Relaxed surfaces of Ca6AgIn2 (P42/mnm)

Miller indices refer to the conventional cell with roughly a = 10.3 Å, c = 5.4 Å. A slab's termination, or an adsorbate's site, needn't be the most stable one. Unless it was free, the lattice is the bulk crystal's, which may come from another functional.

A (100) slab (4 Ag, 24 Ca and 8 In atoms), relaxed in r2SCAN:
36
Lattice="10.2513 0 0 0 10.7747 0 0 0 25.2713" pbc="T T F"
Ca 8.289 0 7.861
Ca 7.677 5.387 8.03
Ag 1.28 0 8.204
Ca 0.844 3.003 8.486
Ca 0.844 7.772 8.486
Ca 4.752 2.675 9.463
Ca 4.752 8.1 9.463
In 8.076 2.697 9.848
In 8.076 8.078 9.848
In 2.879 5.387 10.199
In 3.08 0 10.431
Ca 10.061 0 10.732
Ca 9.856 5.387 10.865
Ca 6.42 0 11.296
Ca 6.24 5.387 11.444
Ca 2.095 2.73 12.095
Ca 2.095 8.045 12.095
Ag 5.126 2.694 12.636
Ag 5.126 8.081 12.636
Ca 8.156 2.658 13.176
Ca 8.156 8.117 13.176
Ca 4.011 0 13.827
Ca 3.831 5.387 13.976
Ca 0.395 0 14.406
Ca 0.19 5.387 14.539
In 7.171 5.387 14.84
In 7.372 0 15.072
In 2.176 2.69 15.423
In 2.176 8.084 15.423
Ca 5.499 2.713 15.808
Ca 5.499 8.062 15.808
Ca 9.407 2.384 16.785
Ca 9.407 8.39 16.785
Ag 8.971 5.387 17.067
Ca 2.575 0 17.241
Ca 1.962 5.387 17.41

A (100) slab (2 Ag, 12 Ca and 4 In atoms), relaxed in r2SCAN with the first 7 atoms held:
18
Lattice="5.3873 0 0 0 10.2513 0 0 0 24.9195" pbc="T T F"
In 0 2.948 10.458
Ca 0 9.9 10.601
Ca 0 6.332 11.429
Ca 2.694 2.035 12.284
Ag 2.694 5.126 12.636
Ca 2.694 8.216 12.987
Ca 0 3.919 13.842
Ag 0 0.253 7.567
Ca 0 7.527 7.927
Ca 2.694 0.962 8.67
Ca 2.694 4.701 9.568
In 2.694 7.963 9.775
Ca 0 0.294 14.427
In 0 7.358 15.005
In 2.694 2.113 15.538
Ca 2.694 5.482 15.725
Ca 2.694 9.231 16.537
Ca 0 2.612 17.268

A (110) slab (4 Ag, 24 Ca and 8 In atoms), relaxed in r2SCAN:
36
Lattice="5.3873 0 0 0 14.4975 0 0 0 28.4278" pbc="T T F"
In 2.694 0 7.922
Ca 0 1.867 7.987
Ca 0 12.631 7.987
Ca 2.694 4.71 8.694
Ca 0 7.249 8.736
Ca 2.694 9.788 8.694
Ag 2.694 7.249 10.305
Ag 0 0 10.379
In 0 4.138 10.514
In 0 10.36 10.514
Ca 2.694 1.702 10.65
Ca 2.694 12.795 10.65
Ca 0 7.249 12.185
Ca 2.694 4.859 12.491
Ca 2.694 9.638 12.491
Ca 0 1.877 13.015
Ca 0 12.621 13.015
In 2.694 0 13.742
In 2.694 7.249 14.686
Ca 0 5.372 15.412
Ca 0 9.126 15.412
Ca 2.694 2.39 15.937
Ca 2.694 12.108 15.937
Ca 0 0 16.242
Ca 2.694 5.547 17.778
Ca 2.694 8.951 17.778
In 0 3.111 17.914
In 0 11.386 17.914
Ag 0 7.249 18.049
Ag 2.694 0 18.122
Ca 0 0 19.692
Ca 2.694 2.539 19.734
Ca 2.694 11.959 19.734
Ca 0 5.382 20.441
Ca 0 9.115 20.441
In 2.694 7.249 20.506

A (301) slab (8 Ag, 48 Ca and 16 In atoms), relaxed in r2SCAN:
72
Lattice="10.2513 0 0 0 19.139 0 0 0 24.5246" pbc="T T F"
Ca 9.371 1.674 7.434
Ca 6.006 11.243 7.434
Ca 7.091 4.93 7.572
Ca 8.286 14.5 7.572
Ca 4.719 7.864 7.802
Ca 0.407 17.434 7.802
In 7.914 8.088 7.884
In 7.463 17.658 7.884
Ca 2.861 4.175 8.036
Ca 2.265 13.744 8.036
Ag 10.076 4.661 8.067
Ag 5.301 14.23 8.067
Ca 5.615 1.254 8.163
Ca 1.012 7.55 8.169
Ca 9.762 10.823 8.163
Ca 4.113 17.12 8.169
In 2.255 0.944 8.448
In 2.871 10.514 8.448
In 7.348 3.042 10.304
In 8.029 12.611 10.304
Ca 0.371 2.899 10.511
Ca 9 6.253 10.458
Ca 4.755 12.468 10.511
Ca 6.376 15.822 10.458
Ca 7.03 9.398 10.633
Ca 8.347 18.967 10.633
Ag 10.104 9.154 10.697
Ag 5.273 18.723 10.697
Ca 5.428 5.724 11.021
Ca 9.949 15.293 11.021
In 2.101 5.65 11.083
In 3.025 15.219 11.083
Ca 3.958 2.456 11.181
Ca 2.915 8.87 11.184
Ca 1.168 12.026 11.181
Ca 2.211 18.439 11.184
Ca 6.293 1.152 13.343
Ca 8.041 4.308 13.341
Ca 9.084 10.721 13.343
Ca 7.336 13.877 13.341
In 7.227 7.528 13.441
In 8.15 17.097 13.441
Ca 0.302 7.453 13.504
Ca 4.823 17.023 13.504
Ag 4.978 4.023 13.827
Ag 0.147 13.593 13.827
Ca 1.904 3.78 13.891
Ca 3.222 13.349 13.891
Ca 9.881 0.709 14.014
Ca 5.496 10.279 14.014
Ca 3.875 6.924 14.067
Ca 1.251 16.494 14.067
In 2.903 0.566 14.22
In 2.223 10.136 14.22
In 7.996 2.664 16.076
In 7.381 12.233 16.076
Ca 4.637 2.354 16.362
Ca 6.138 5.627 16.356
Ca 0.489 11.924 16.362
Ca 9.239 15.196 16.356
Ag 4.95 8.516 16.457
Ca 7.986 9.002 16.489
Ag 0.175 18.086 16.457
Ca 7.391 18.572 16.489
In 2.789 5.089 16.641
In 2.337 14.659 16.641
Ca 9.844 5.313 16.722
Ca 5.533 14.883 16.722
Ca 1.966 8.247 16.953
Ca 3.16 17.817 16.953
Ca 0.881 1.934 17.091
Ca 4.245 11.504 17.091

A (001) slab (4 Ag, 24 Ca and 8 In atoms), relaxed in r2SCAN:
36
Lattice="10.2513 0 0 0 10.2513 0 0 0 23.101" pbc="T T F"
Ca 3.027 0.043 7.423
Ca 0.043 3.027 7.423
Ca 10.209 7.224 7.423
Ca 7.224 10.209 7.423
Ca 3.864 3.864 7.462
Ca 6.387 6.387 7.462
Ag 0 0 7.79
In 7.081 3.17 7.755
In 3.17 7.081 7.755
In 2.094 2.094 10.013
Ag 5.126 5.126 10.015
In 8.158 8.158 10.013
Ca 5.407 2.004 10.216
Ca 8.247 4.845 10.216
Ca 2.004 5.407 10.216
Ca 4.845 8.247 10.216
Ca 9.022 1.229 10.302
Ca 1.229 9.022 10.302
Ca 3.896 3.896 12.799
Ca 6.355 6.355 12.799
Ca 3.121 0.281 12.885
Ca 0.281 3.121 12.885
Ca 9.97 7.13 12.885
Ca 7.13 9.97 12.885
Ag 0 0 13.086
In 7.219 3.032 13.088
In 3.032 7.219 13.088
In 1.956 1.956 15.346
Ag 5.126 5.126 15.311
In 8.296 8.296 15.346
Ca 8.99 1.262 15.639
Ca 1.262 8.99 15.639
Ca 5.168 2.098 15.678
Ca 8.153 5.083 15.678
Ca 2.098 5.168 15.678
Ca 5.083 8.153 15.678
